Relaxed point defects in MgIn2Se4 (Fd-3m)

Each is one defect in a periodic cell, named by the atoms that it adds and removes. Nearby atoms may have rearranged, and its site needn't be the most stable one. Unless it was free, the lattice is the bulk crystal's, which may come from another functional.

Se in place of one Mg atom (In16Mg7Se33, charge -1, atomic moments summing to 0.7 μB), loosely relaxed in r2SCAN+rVV10:
56
Lattice="0 0 11.2872 0 -11.2872 0 11.2872 0 0" pbc="T T T"
In 5.676 -11.278 0.011
Se 5.753 -8.517 0.041
Se 2.768 -5.516 0.033
Se 8.401 -11.204 0.089
Se 0.071 -2.859 0.113
In 2.833 -2.728 0.06
Se 0.449 -10.121 1.177
Mg 7.035 -4.247 1.385
Se 8.416 -8.599 2.693
Se 0.09 -5.687 2.688
Se 5.75 -11.247 2.773
In 5.653 -8.473 2.814
Se 2.986 -8.444 2.844
In 2.881 -5.769 2.764
Se 2.735 -2.987 2.775
Se 5.619 -5.722 2.891
In 11.248 -3.034 2.901
Se 8.501 -2.828 2.924
In 8.469 -0.073 2.852
Se 11.195 -0.35 3.069
Mg 9.836 -7.084 4.207
Mg 4.202 -1.432 4.21
In 2.878 -8.524 5.517
Se 2.896 -5.748 5.54
Se 0.09 -8.602 5.605
Se 5.617 -8.401 5.565
In 5.614 -5.657 5.635
Se 11.175 -2.839 5.638
Se 8.543 -0.113 5.604
Se 8.363 -5.58 5.711
Se 5.681 -2.909 5.736
In 8.411 -2.841 5.666
Se 2.767 -11.256 5.772
In 0.022 -0.098 5.766
Mg 7.035 -9.901 7.043
Mg 1.496 -4.236 7.054
Se 2.737 -8.514 8.301
In 11.253 -8.387 8.259
Se 0.072 -11.177 8.433
Se 5.68 -5.554 8.382
Se 8.343 -2.885 8.408
Se 8.505 -8.368 8.465
Se 11.175 -5.651 8.451
In 8.41 -5.627 8.452
In 5.591 -2.811 8.479
Se 5.575 -0.071 8.545
In 2.835 -11.229 8.56
Se 2.87 -2.708 8.58
Mg 4.202 -7.081 9.859
Mg 9.874 -1.404 9.886
Se 11.197 -8.223 10.942
In 8.472 -8.443 11.218
Se 8.545 -5.689 11.178
In 0.023 -5.527 11.192
Se 5.574 -2.744 11.219
Se 2.962 -0.017 11.272

Mg in place of one Se atom (In16Mg9Se31, charge +2), relaxed in r2SCAN+rVV10:
56
Lattice="0 0 11.2872 0 -11.2872 0 11.2872 0 0" pbc="T T T"
In 8.559 -8.4 0.014
In 0.036 -5.538 0.028
In 5.697 -11.217 0.066
Se 8.592 -11.185 0.1
Se 2.847 -11.141 0.141
Se 0.107 -8.411 0.077
Se 2.758 -5.534 0.104
Se 0.107 -2.684 0.124
In 2.904 -2.721 0.131
Mg 0.179 -11.101 0.182
Se 5.77 -8.501 0.172
Mg 7.082 -4.198 1.462
Mg 1.861 -9.205 2.077
Se 8.605 -8.548 2.736
Se 5.768 -11.109 2.783
In 2.779 -5.968 2.834
Se 0.066 -5.515 2.75
Se 2.812 -3.007 2.791
In 8.558 -11.271 2.885
Se 0.108 -11.206 2.873
In 5.994 -8.372 2.91
Se 5.545 -5.732 2.915
In 0.146 -2.755 2.923
Se 8.657 -2.688 2.908
Mg 4.216 -1.384 4.211
Mg 9.915 -6.981 4.301
In 2.779 -8.445 5.317
Se 5.545 -8.366 5.55
Se 2.871 -5.699 5.582
In 8.45 -2.816 5.616
Se 11.229 -2.678 5.64
Se 8.601 -0.041 5.615
In 0.037 -11.255 5.742
Se 2.759 -11.177 5.749
In 5.591 -5.597 5.685
Se 8.358 -5.555 5.729
Se 5.704 -2.852 5.73
Se 0.067 -8.531 5.769
Mg 7.083 -9.82 7.084
Mg 1.475 -4.16 7.122
Se 2.812 -8.488 8.276
Se 8.314 -2.952 8.33
Se 5.703 -5.549 8.431
In 0.146 -8.358 8.529
In 8.448 -5.666 8.47
In 5.603 -2.797 8.483
Se 0.107 -11.157 8.599
In 2.903 -11.148 8.562
Se 8.657 -8.374 8.596
Se 11.227 -5.642 8.604
Se 5.628 -0.022 8.633
Se 2.902 -2.607 8.673
Mg 9.753 -1.545 9.736
Mg 4.219 -7.07 9.898
Se 8.601 -5.668 11.244
Se 5.628 -2.65 11.259

Mg in place of one Se atom (In16Mg9Se31, charge +4), loosely relaxed in r2SCAN+rVV10:
56
Lattice="0 0 11.2872 0 -11.2872 0 11.2872 0 0" pbc="T T T"
Se 0.052 -8.434 0.048
Se 2.828 -11.258 0.059
Se 8.545 -11.182 0.084
Mg 2.671 -8.645 0.065
In 11.223 -5.556 0.072
Se 0.096 -2.749 0.098
In 5.709 -0.052 0.072
Se 5.468 -8.548 0.239
Se 2.738 -5.779 0.218
Mg 0.196 -11.062 0.363
Mg 7.046 -4.229 1.447
Se 8.585 -8.532 2.703
Se 2.76 -2.71 2.72
Se 5.814 -11.123 2.754
Se 0.163 -5.485 2.759
In 6.001 -8.429 2.929
Se 5.512 -5.774 2.898
In 2.858 -5.295 2.918
Se 8.558 -2.738 2.895
In 11.284 -2.714 2.911
In 8.585 -0.015 2.901
Se 11.282 -0.018 2.948
Mg 10.012 -7.013 4.272
Mg 4.28 -1.274 4.266
Se 5.53 -8.373 5.563
Se 2.908 -5.777 5.552
In 5.7 -5.584 5.598
In 8.464 -2.818 5.608
Se 11.232 -2.692 5.635
Se 8.59 -0.052 5.628
Se 8.436 -5.574 5.682
Se 5.709 -2.854 5.684
In 0.018 -11.268 5.76
Se 2.764 -11.128 5.828
Se 0.168 -8.536 5.821
In 2.869 -8.44 5.985
Mg 7.05 -9.883 7.081
Mg 1.414 -4.24 7.074
Se 5.803 -5.479 8.291
Se 8.347 -2.932 8.32
In 8.515 -5.635 8.42
In 5.641 -2.762 8.421
Se 0.133 -11.143 8.611
Se 8.526 -8.371 8.594
In 11.268 -8.406 8.571
Se 2.907 -2.759 8.596
In 2.865 -0.017 8.589
Se 2.813 -8.455 8.655
Se 11.241 -5.694 8.652
Se 5.58 -0.035 8.655
Mg 9.784 -1.514 9.718
Mg 4.48 -6.804 9.853
Se 8.52 -5.739 11.221
Se 5.548 -2.756 11.212
In 8.489 -8.448 11.276
In 2.838 -2.836 11.281

Mg in place of one Se atom (In16Mg9Se31, charge -2), relaxed in r2SCAN+rVV10:
56
Lattice="0 0 11.2872 0 -11.2872 0 11.2872 0 0" pbc="T T T"
In 5.629 -11.236 0.043
Se 11.262 -8.384 0.024
In 0.038 -5.657 0.026
Se 2.911 -0.028 0.043
Se 8.381 -11.144 0.093
In 8.42 -8.377 0.072
Se 0.145 -2.904 0.081
In 2.918 -2.888 0.076
Mg 4.412 -6.849 1.321
Mg 7.209 -4.079 1.415
Mg 1.554 -9.737 1.567
Se 8.071 -8.557 2.729
Se 2.708 -3.18 2.73
In 8.521 -11.18 2.849
Se 11.03 -5.538 2.751
In 0.072 -2.763 2.829
Se 5.745 -0.236 2.769
Se 0.011 -11.273 2.928
Se 5.823 -5.484 2.902
Se 8.667 -2.598 2.872
In 5.102 -8.908 3.169
In 2.384 -6.109 3.167
Mg 9.634 -7.157 4.179
Mg 4.144 -1.654 4.177
In 2.614 -8.711 5.187
In 5.62 -5.661 5.601
In 8.459 -2.827 5.613
Se 11.182 -2.77 5.584
Se 8.539 -0.097 5.597
Se 11.057 -8.602 5.733
Se 8.376 -5.548 5.728
Se 5.74 -2.907 5.736
In 11.267 -0.036 5.718
Se 5.624 -8.372 5.792
Se 2.913 -5.701 5.8
Se 2.685 -0.279 5.752
Mg 7.15 -9.858 7.123
Mg 1.445 -4.136 7.114
Se 2.623 -8.674 8.108
In 8.516 -5.604 8.447
Se 5.8 -5.477 8.355
Se 8.429 -2.853 8.397
Se 0.057 -11.225 8.465
In 11.273 -8.461 8.464
Se 11.222 -5.702 8.547
In 5.683 -2.761 8.456
In 2.819 -0.009 8.496
Se 8.588 -8.364 8.641
Se 5.588 -0.057 8.567
Se 2.92 -2.684 8.657
Mg 4.186 -7.142 9.322
Mg 9.87 -1.411 9.942
Se 5.648 -8.461 10.996
Se 2.814 -5.661 10.954
Se 8.576 -5.653 11.182
Se 5.632 -2.708 11.19

Mg in place of one Se atom (In16Mg9Se31, charge +3, atomic moments summing to 0.3 μB), relaxed in r2SCAN+rVV10:
56
Lattice="0 0 11.2872 0 -11.2872 0 11.2872 0 0" pbc="T T T"
In 5.732 -11.25 0.031
In 8.564 -8.406 0.032
In 0.028 -5.542 0.023
Mg 0.125 -11.153 0.131
Se 2.845 -11.198 0.083
Se 8.595 -11.193 0.089
Se 0.087 -8.43 0.073
Se 2.761 -5.495 0.147
Se 0.091 -2.694 0.103
In 2.878 -2.72 0.051
Se 5.79 -8.529 0.157
Mg 7.082 -4.199 1.431
Mg 1.864 -9.408 1.876
Se 0.157 -5.5 2.746
Se 5.79 -11.125 2.751
Se 8.566 -8.518 2.762
Se 2.771 -2.745 2.779
Se 0.086 -11.21 2.853
In 8.563 -11.248 2.875
In 5.938 -8.411 2.87
Se 5.552 -5.74 2.898
In 2.873 -5.382 2.854
In 0.043 -2.734 2.889
Se 8.605 -2.682 2.9
Mg 9.99 -6.989 4.292
Mg 4.3 -1.297 4.285
Se 5.55 -8.386 5.542
Se 2.895 -5.752 5.532
In 8.448 -2.829 5.605
Se 11.228 -2.679 5.609
Se 8.605 -0.053 5.603
In 0.027 -11.259 5.742
In 5.654 -5.624 5.661
Se 8.394 -5.578 5.705
Se 5.7 -2.887 5.712
Se 2.761 -11.137 5.787
Se 0.155 -8.536 5.782
In 2.871 -8.43 5.899
Mg 7.082 -9.851 7.083
Mg 1.445 -4.203 7.079
Se 8.299 -2.975 8.306
Se 5.701 -5.571 8.397
Se 2.771 -8.504 8.537
In 0.043 -8.394 8.548
In 8.451 -5.675 8.454
In 5.591 -2.825 8.459
Se 0.091 -11.18 8.589
In 2.879 -11.231 8.56
Se 8.606 -8.381 8.599
Se 11.229 -5.674 8.603
Se 2.885 -2.668 8.614
Se 5.603 -0.052 8.609
Mg 9.722 -1.574 9.709
Mg 4.298 -6.997 9.985
Se 8.606 -5.679 11.23
Se 5.603 -2.672 11.231

Mg in place of one Se atom (In16Mg9Se31, charge +1, atomic moments summing to 0.5 μB), relaxed in r2SCAN+rVV10:
56
Lattice="0 0 11.2872 0 -11.2872 0 11.2872 0 0" pbc="T T T"
In 8.579 -8.399 0.002
In 5.726 -11.207 0.075
Se 8.62 -11.178 0.105
Se 2.863 -11.136 0.147
Se 0.126 -8.401 0.064
Se 2.774 -5.522 0.111
Se 0.118 -2.663 0.131
Mg 0.179 -11.106 0.175
Se 5.805 -8.47 0.176
In 2.916 -2.703 0.151
Mg 7.058 -4.226 1.447
Mg 1.839 -9.212 2.067
Se 8.653 -8.54 2.743
Se 5.805 -11.105 2.811
In 2.753 -6.005 2.828
Se 0.067 -5.519 2.753
Se 2.823 -2.992 2.812
In 8.578 -11.282 2.883
Se 0.127 -11.217 2.88
In 6.06 -8.365 2.916
Se 5.531 -5.743 2.911
In 0.152 -2.766 2.937
Se 8.646 -2.704 2.9
Mg 4.234 -1.353 4.22
Mg 9.94 -6.946 4.333
In 2.757 -8.45 5.307
Se 5.532 -8.37 5.539
Se 2.847 -5.703 5.578
In 8.42 -2.82 5.61
Se 11.201 -2.722 5.645
Se 8.575 -0.062 5.607
In 5.562 -5.6 5.678
Se 8.33 -5.559 5.722
Se 5.686 -2.851 5.734
In 0.035 -11.283 5.768
Se 2.775 -11.17 5.759
Se 0.067 -8.527 5.762
Mg 7.058 -9.836 7.056
Mg 1.469 -4.167 7.116
Se 2.821 -8.471 8.297
Se 8.305 -2.947 8.333
Se 5.685 -5.548 8.429
In 0.147 -8.346 8.515
In 8.417 -5.67 8.462
In 5.589 -2.794 8.488
Se 0.117 -11.152 8.617
In 2.914 -11.135 8.58
Se 8.645 -8.381 8.579
Se 11.199 -5.638 8.559
Se 5.624 -0.02 8.614
Se 2.89 -2.608 8.675
Mg 9.762 -1.549 9.734
Mg 4.236 -7.059 9.93
Se 8.574 -5.675 11.219
In 0.035 -5.512 11.286
Se 5.626 -2.668 11.261

Mg in place of one Se atom (In16Mg9Se31, charge -1, atomic moments summing to 0.6 μB), relaxed in r2SCAN+rVV10:
56
Lattice="0 0 11.2872 0 -11.2872 0 11.2872 0 0" pbc="T T T"
In 5.645 -11.285 0.025
In 0 -5.649 0.023
Se 8.378 -11.144 0.063
In 8.36 -8.366 0.068
Se 0.146 -2.91 0.056
In 2.924 -2.933 0.076
Mg 1.384 -9.905 1.312
Mg 4.336 -6.958 1.384
Mg 7.181 -4.101 1.428
Se 8.063 -8.575 2.748
Se 11.01 -5.54 2.735
Se 5.749 -0.273 2.742
In 8.513 -11.204 2.813
Se 2.697 -3.2 2.754
In 0.063 -2.778 2.8
Se 5.763 -5.521 2.889
Se 8.661 -2.615 2.87
Se -0.001 -0.006 2.897
In 5.153 -8.957 3.197
In 2.347 -6.103 3.197
Mg 9.657 -7.178 4.178
Mg 4.117 -1.631 4.184
In 5.69 -5.598 5.553
In 8.509 -2.781 5.612
Se 11.245 -2.714 5.566
Se 8.589 -0.043 5.571
In 0.035 -11.269 5.666
In 2.821 -8.471 5.71
Se 11.261 -8.536 5.679
Se 8.423 -5.526 5.708
Se 5.766 -2.862 5.712
Se 2.757 -0.04 5.693
Se 5.63 -8.351 5.817
Se 2.943 -5.667 5.831
Mg 7.128 -9.917 7.129
Mg 1.381 -4.156 7.133
Se 5.806 -5.477 8.299
Se 0.054 -11.227 8.415
Se 2.602 -8.671 8.395
In 11.193 -8.484 8.446
In 8.51 -5.592 8.432
In 5.681 -2.774 8.426
Se 8.434 -2.846 8.37
Se 11.208 -5.728 8.549
In 2.8 -0.07 8.47
Se 8.539 -8.363 8.597
Se 2.915 -2.727 8.609
Se 5.558 -0.078 8.558
Mg 4.232 -7.064 9.405
Mg 9.871 -1.416 9.92
Se 5.627 -8.487 11.031
Se 2.795 -5.67 11.029
Se 8.543 -5.653 11.169
Se 5.63 -2.745 11.161
Se 11.168 -8.375 11.27
Se 2.923 -0.121 11.284

In in place of one Se atom (In17Mg8Se31, charge +1), loosely relaxed in r2SCAN+rVV10:
56
Lattice="0 0 11.2872 0 -11.2872 0 11.2872 0 0" pbc="T T T"
In 5.629 -11.281 0.032
Se 8.35 -11.184 0.054
Se 0.113 -2.881 0.056
In 2.917 -2.94 0.092
Se 5.625 -8.473 0.169
Mg 1.128 -10.207 1.046
In 2.861 -7.947 1.446
Mg 7.129 -4.23 1.42
Se 8.618 -8.577 2.709
Se 11.236 -5.522 2.678
Se 5.689 -11.053 2.757
Se 2.768 -3.009 2.818
In 0.003 -2.83 2.806
In 8.469 -0.033 2.793
In 6.065 -8.331 2.935
Se 5.69 -5.707 2.932
Se 8.542 -2.708 2.903
Se 11.233 -0.113 2.9
In 2.736 -5.726 3.156
Mg 4.234 -1.378 4.191
Mg 9.916 -6.998 4.264
Se 8.569 -0.03 5.533
Se 5.526 -8.347 5.554
In 5.704 -5.545 5.622
In 8.482 -2.766 5.644
Se 11.229 -2.726 5.562
In 0.027 0 5.648
Se 2.768 -11.146 5.7
Se 0.179 -8.529 5.683
Se 8.42 -5.522 5.7
Se 5.734 -2.819 5.716
Se 2.948 -5.739 5.829
In 2.871 -8.422 6.01
Mg 7.013 -9.922 7.009
Mg 1.363 -4.19 7.112
Se 5.788 -5.519 8.335
Se 0.063 -11.22 8.38
In 11.207 -8.485 8.431
Se 8.479 -8.389 8.448
In 8.485 -5.616 8.416
Se 8.396 -2.865 8.368
Se 11.177 -5.748 8.518
In 5.672 -2.775 8.472
In 2.801 -0.138 8.47
Se 2.709 -8.66 8.597
Se 2.933 -2.815 8.572
Se 5.544 -0.046 8.57
Mg 4.319 -7.021 9.716
Mg 9.853 -1.421 9.876
Se 2.7 -5.66 11.109
In 8.412 -8.442 11.183
Se 11.105 -8.392 11.157
Se 8.511 -5.708 11.151
In 11.223 -5.582 11.24
Se 5.63 -2.746 11.232
Se 2.916 -0.253 11.218

In in place of one Se atom (In17Mg8Se31, charge +3), relaxed in r2SCAN+rVV10:
56
Lattice="0 0 11.2872 0 -11.2872 0 11.2872 0 0" pbc="T T T"
In 5.721 -11.262 0.022
Se 2.864 -11.242 0.042
Se 0.041 -8.418 0.02
In 8.56 -8.417 0.004
In 2.871 -2.706 0.031
Se 8.596 -11.192 0.091
Se 2.757 -5.497 0.145
Se 0.09 -2.707 0.104
Mg 0.197 -11.096 0.186
Se 5.792 -8.538 0.158
Mg 7.07 -4.214 1.415
In 1.972 -9.056 2.222
Se 5.793 -11.124 2.745
Se 0.169 -5.529 2.732
Se 8.61 -8.527 2.754
In 2.883 -5.318 2.842
Se 2.759 -2.707 2.773
Se 0.041 -11.262 2.864
In 8.562 -11.277 2.866
In 6.006 -8.42 2.862
Se 5.54 -5.762 2.89
In 0.021 -2.766 2.883
Se 8.584 -2.717 2.901
Mg 9.984 -6.98 4.303
Mg 4.3 -1.29 4.286
Se 5.54 -8.395 5.52
Se 2.895 -5.781 5.503
In 8.442 -2.83 5.613
Se 11.223 -2.705 5.602
Se 8.599 -0.063 5.597
In 5.649 -5.63 5.657
Se 8.384 -5.577 5.706
Se 5.694 -2.896 5.705
In 0.024 0.001 5.739
Se 2.755 -11.138 5.788
Se 0.169 -8.552 5.753
In 2.883 -8.443 5.964
Mg 7.071 -9.867 7.068
Mg 1.452 -4.225 7.058
Se 8.301 -2.965 8.314
Se 5.695 -5.575 8.389
In 0.017 -8.398 8.515
In 8.442 -5.666 8.454
In 5.588 -2.827 8.451
Se 0.09 -11.177 8.576
In 2.871 -11.25 8.58
Se 2.756 -8.509 8.575
Se 8.582 -8.379 8.564
Se 11.223 -5.679 8.579
Se 2.882 -2.694 8.587
Se 5.598 -0.058 8.598
Mg 9.734 -1.556 9.724
Mg 4.3 -6.997 9.991
Se 8.599 -5.686 11.22
Se 5.598 -2.684 11.223
In 0.024 -5.544 11.286

In in place of one Se atom (In17Mg8Se31, charge +5), relaxed in r2SCAN+rVV10:
56
Lattice="0 0 11.2872 0 -11.2872 0 11.2872 0 0" pbc="T T T"
Se 2.826 -11.239 0.104
Se 8.559 -11.167 0.075
In 2.653 -8.623 0.071
Se 0.044 -8.437 0.095
In 11.184 -5.529 0.081
Se 0.111 -2.731 0.098
In 5.749 -0.089 0.081
Se 5.475 -8.533 0.236
Se 2.754 -5.81 0.221
Mg 0.162 -11.099 0.387
Mg 7.037 -4.237 1.467
Se 5.817 -11.113 2.745
Se 8.592 -8.528 2.678
Se 0.179 -5.483 2.747
Se 2.757 -2.707 2.699
Se 5.501 -5.793 2.903
Se 8.56 -2.73 2.88
In 11.278 -2.706 2.923
In 8.594 -0.011 2.907
In 6.017 -8.434 2.98
In 2.86 -5.287 2.965
Se 0.001 -0.012 2.958
Mg 10.015 -7.013 4.259
Mg 4.284 -1.274 4.253
Se 5.521 -8.374 5.593
Se 2.905 -5.782 5.58
In 5.704 -5.581 5.596
In 8.463 -2.818 5.59
Se 11.232 -2.702 5.642
Se 8.585 -0.051 5.63
Se 8.441 -5.574 5.668
Se 5.708 -2.85 5.673
In 0.009 -11.284 5.768
Se 2.759 -11.137 5.819
Se 0.156 -8.545 5.816
In 2.846 -8.455 5.915
Mg 7.053 -9.892 7.089
Mg 1.408 -4.239 7.089
Se 5.824 -5.462 8.274
Se 8.357 -2.924 8.304
In 8.531 -5.619 8.399
In 5.655 -2.754 8.402
Se 0.155 -11.126 8.622
Se 2.827 -8.45 8.631
Se 8.528 -8.363 8.597
In 11.261 -8.408 8.558
Se 2.916 -2.751 8.608
In 2.872 -0.016 8.569
Se 11.252 -5.707 8.679
Se 5.576 -0.032 8.68
Mg 9.786 -1.51 9.703
Mg 4.513 -6.788 9.82
Se 8.499 -5.732 11.212
Se 5.547 -2.775 11.204
In 8.381 -8.427 11.26
In 2.852 -2.902 11.276

In in place of one Se atom (In17Mg8Se31, charge -1), loosely relaxed in r2SCAN+rVV10:
56
Lattice="0 0 11.2872 0 -11.2872 0 11.2872 0 0" pbc="T T T"
Se 8.352 -11.174 0.032
In 11.286 -5.673 0.031
In 2.898 -2.978 0.018
Se 0.106 -2.931 0.043
In 5.614 -0.006 0.022
Mg 1.227 -10.058 1.095
Mg 7.136 -4.148 1.439
In 3.219 -8.134 1.584
Se 11.248 -5.545 2.729
Se 5.744 -0.035 2.726
In 8.465 -11.264 2.776
Se 8.312 -8.547 2.754
Se 2.744 -3.019 2.778
In 0.031 -2.828 2.787
Se 8.614 -2.673 2.892
Se 11.236 -0.061 2.857
Se 5.748 -5.542 2.981
In 5.608 -8.443 3.058
In 2.822 -5.759 3.103
Mg 9.83 -7.06 4.18
Mg 4.223 -1.46 4.168
Se 8.586 -0.008 5.544
In 0.045 -11.244 5.599
In 5.763 -5.519 5.607
In 8.513 -2.747 5.625
Se 11.26 -2.696 5.551
Se 2.785 -11.122 5.66
Se 0.158 -8.501 5.664
Se 8.49 -5.504 5.722
Se 5.763 -2.789 5.734
Se 5.535 -8.318 5.795
Se 2.971 -5.71 5.842
In 2.873 -8.383 6.018
Mg 7.047 -9.93 7.076
Mg 1.338 -4.208 7.095
Se 5.818 -5.474 8.328
Se 0.053 -11.234 8.354
In 8.528 -5.582 8.449
Se 8.443 -2.84 8.358
In 2.792 -0.135 8.448
In 11.157 -8.502 8.455
Se 8.491 -8.358 8.473
Se 2.911 -2.805 8.514
In 5.69 -2.773 8.459
Se 2.616 -8.667 8.598
Se 11.216 -5.752 8.561
Se 5.537 -0.081 8.554
Mg 4.262 -7.001 9.582
Mg 9.879 -1.414 9.899
Se 5.608 -8.521 11.114
Se 11.002 -8.409 11.208
Se 2.761 -5.686 11.165
Se 8.536 -5.657 11.182
Se 5.628 -2.757 11.186
Se 2.881 -0.279 11.204
In 8.305 -8.385 11.264

In in place of one Se atom (In17Mg8Se31, charge -3), relaxed in r2SCAN+rVV10:
56
Lattice="0 0 11.2872 0 -11.2872 0 11.2872 0 0" pbc="T T T"
In 0.049 -5.691 0.036
In 5.585 -11.22 0.061
Se 8.351 -11.217 0.064
Se 0.064 -2.917 0.06
Mg 1.226 -10.049 1.234
Mg 7.116 -4.166 1.388
Se 8.316 -8.58 2.707
Se 11.218 -5.587 2.746
Se 2.699 -2.98 2.691
In 2.836 -8.518 2.764
In 11.252 -2.901 2.825
Se 5.704 -0.061 2.775
In 8.391 -0.035 2.829
In 2.933 -5.714 2.928
Se 8.556 -2.732 2.907
Se 11.131 -0.153 2.86
In 5.61 -8.335 2.959
Se 5.778 -5.503 3.002
Mg 9.738 -7.075 4.206
Mg 4.214 -1.575 4.198
In 0.05 -11.246 5.589
In 2.913 -8.337 5.567
Se 11.217 -2.729 5.58
Se 8.573 -0.066 5.585
Se 11.208 -8.538 5.701
In 5.707 -5.579 5.704
In 8.503 -2.785 5.672
Se 2.74 -0.111 5.687
Se 5.765 -8.28 5.79
Se 3.008 -5.503 5.768
Se 8.446 -5.51 5.776
Se 5.787 -2.83 5.791
Mg 7.119 -9.893 7.112
Mg 1.398 -4.168 7.117
Se 2.693 -8.586 8.302
Se 0.065 -11.224 8.364
In 11.244 -8.464 8.389
Se 8.422 -2.855 8.427
In 2.831 -0.022 8.388
In 8.503 -5.609 8.5
Se 5.786 -5.491 8.453
In 5.678 -2.769 8.512
Se 8.55 -8.375 8.554
Se 11.216 -5.704 8.555
Se 2.915 -2.721 8.556
Se 5.585 -0.055 8.571
Mg 4.215 -7.085 9.708
Mg 9.889 -1.387 9.895
Se 11.128 -8.422 11.134
Se 2.862 -0.137 11.141
Se 5.7 -8.506 11.228
Se 8.572 -5.696 11.22
Se 2.739 -5.589 11.163
Se 5.583 -2.708 11.226
In 8.386 -8.451 11.253
In 2.827 -2.887 11.253

In in place of one Se atom (In17Mg8Se31, charge +2, atomic moments summing to 0.5 μB), relaxed in r2SCAN+rVV10:
56
Lattice="0 0 11.2872 0 -11.2872 0 11.2872 0 0" pbc="T T T"
In 5.722 -11.267 0.017
Se 2.856 -11.248 0.033
Se 0.041 -8.423 0.03
In 8.558 -8.419 0.008
In 0.02 -5.549 0
In 2.87 -2.716 0.024
Se 8.586 -11.193 0.09
Se 0.092 -2.703 0.101
Mg 0.188 -11.1 0.183
Se 5.798 -8.516 0.16
Se 2.778 -5.491 0.157
Mg 7.05 -4.235 1.404
In 2.032 -9.097 2.186
Se 5.798 -11.121 2.767
Se 8.612 -8.517 2.766
Se 0.177 -5.521 2.757
Se 2.765 -2.692 2.783
Se 0.041 -11.252 2.86
In 8.558 -11.274 2.864
In 6.004 -8.418 2.863
Se 5.534 -5.76 2.886
In 2.882 -5.302 2.853
In 0.017 -2.761 2.884
Se 8.575 -2.724 2.889
Mg 10.01 -6.963 4.319
Mg 4.322 -1.271 4.308
Se 5.532 -8.396 5.522
Se 2.891 -5.775 5.509
In 8.441 -2.831 5.609
Se 11.209 -2.732 5.602
Se 8.569 -0.069 5.587
In 0.021 -11.284 5.734
In 5.654 -5.627 5.657
Se 8.395 -5.576 5.707
Se 5.701 -2.885 5.705
Se 2.777 -11.127 5.792
Se 0.175 -8.526 5.761
In 2.88 -8.43 5.979
Mg 7.05 -9.878 7.047
Mg 1.431 -4.242 7.041
Se 8.306 -2.959 8.321
Se 5.701 -5.576 8.398
In 0.015 -8.398 8.52
In 8.442 -5.67 8.453
In 5.592 -2.827 8.453
In 2.87 -11.257 8.566
Se 0.092 -11.181 8.58
Se 2.765 -8.499 8.59
Se 8.574 -8.391 8.559
Se 11.21 -5.679 8.552
Se 2.879 -2.708 8.574
Se 5.589 -0.059 8.568
Mg 9.743 -1.553 9.73
Mg 4.321 -6.974 10.011
Se 8.568 -5.696 11.214
Se 5.588 -2.716 11.221

In in place of one Se atom (In17Mg8Se31, charge +4, atomic moments summing to 0.6 μB), loosely relaxed in r2SCAN+rVV10:
56
Lattice="0 0 11.2872 0 -11.2872 0 11.2872 0 0" pbc="T T T"
Se 11.247 -8.441 0.035
Se 2.826 -0.035 0.049
Se 8.558 -11.19 0.08
In 11.207 -5.538 0.065
Se 0.088 -2.738 0.096
In 5.742 -0.073 0.07
Se 5.624 -8.535 0.201
Se 2.758 -5.655 0.183
In 2.642 -8.634 0.331
Mg 0.166 -11.096 0.372
Mg 7.052 -4.227 1.448
Se 5.805 -11.108 2.749
Se 8.604 -8.526 2.708
Se 0.182 -5.494 2.746
Se 2.765 -2.705 2.728
Se 5.512 -5.783 2.898
In 2.868 -5.283 2.931
In 0.003 -2.711 2.906
Se 8.563 -2.727 2.886
Se 0.005 -0.01 2.947
In 8.592 -0.002 2.896
In 6.028 -8.426 2.951
Mg 10.017 -7.013 4.273
Mg 4.281 -1.272 4.268
Se 5.53 -8.373 5.576
Se 2.908 -5.778 5.561
In 5.697 -5.588 5.61
In 8.463 -2.818 5.592
Se 11.229 -2.7 5.629
Se 8.586 -0.053 5.621
Se 8.434 -5.571 5.67
Se 5.709 -2.856 5.676
In 0.012 -11.279 5.768
Se 2.763 -11.122 5.821
Se 0.174 -8.541 5.813
In 2.867 -8.437 5.998
Mg 7.051 -9.885 7.076
Mg 1.413 -4.239 7.069
Se 5.791 -5.49 8.305
Se 8.347 -2.93 8.3
In 8.513 -5.628 8.41
In 5.644 -2.765 8.414
In 11.25 -8.411 8.548
Se 0.127 -11.15 8.597
Se 8.527 -8.361 8.558
Se 11.245 -5.698 8.65
Se 2.913 -2.754 8.567
In 2.861 -0.03 8.564
Se 2.788 -8.48 8.697
Se 5.577 -0.034 8.657
Mg 9.771 -1.525 9.719
Mg 4.468 -6.831 9.871
In 8.398 -8.432 11.245
Se 8.522 -5.715 11.21
Se 5.57 -2.756 11.206
In 2.85 -2.878 11.261

In in place of one Se atom (In17Mg8Se31, charge -2, atomic moments summing to 0.6 μB), relaxed in r2SCAN+rVV10:
56
Lattice="0 0 11.2872 0 -11.2872 0 11.2872 0 0" pbc="T T T"
In 5.582 -11.236 0.047
In 0.047 -5.707 0.044
Se 2.763 -5.639 0.03
Se 8.352 -11.229 0.052
Se 0.072 -2.94 0.058
Mg 1.213 -10.076 1.208
Mg 7.08 -4.188 1.394
In 2.895 -8.574 2.712
Se 8.334 -8.579 2.705
Se 2.698 -2.965 2.714
Se 0.004 -5.604 2.768
In 11.255 -2.894 2.813
Se 5.717 -0.07 2.76
In 8.391 -0.057 2.811
In 5.655 -8.356 2.936
Se 8.558 -2.772 2.913
Se 11.119 -0.148 2.852
In 2.886 -5.682 3.025
Se 5.691 -5.52 3.003
Mg 9.759 -7.073 4.209
Mg 4.215 -1.538 4.211
In 0.048 -11.236 5.574
Se 2.764 -11.249 5.639
In 2.875 -8.245 5.597
Se 11.224 -2.709 5.564
Se 8.568 -0.046 5.569
Se 11.284 -8.514 5.683
In 5.733 -5.574 5.709
In 8.503 -2.768 5.672
Se 5.685 -8.279 5.768
Se 2.994 -5.479 5.795
Se 8.465 -5.504 5.778
Se 5.784 -2.827 5.786
Mg 7.081 -9.888 7.092
Mg 1.346 -4.151 7.133
Se 0.073 -11.226 8.342
Se 2.695 -8.562 8.316
In 11.252 -8.475 8.395
Se 8.428 -2.866 8.418
In 2.831 -0.018 8.375
Se 8.555 -8.37 8.514
In 8.503 -5.61 8.515
Se 5.783 -5.497 8.455
In 5.681 -2.777 8.505
Se 2.91 -2.735 8.542
Se 11.224 -5.719 8.574
Se 5.573 -0.066 8.56
Mg 4.216 -7.073 9.745
Mg 9.9 -1.395 9.888
Se 11.117 -8.431 11.137
Se 2.858 -0.157 11.122
Se 5.715 -8.523 11.218
In 8.388 -8.47 11.228
Se 8.566 -5.712 11.237
Se 5.571 -2.721 11.217
In 2.827 -2.901 11.259
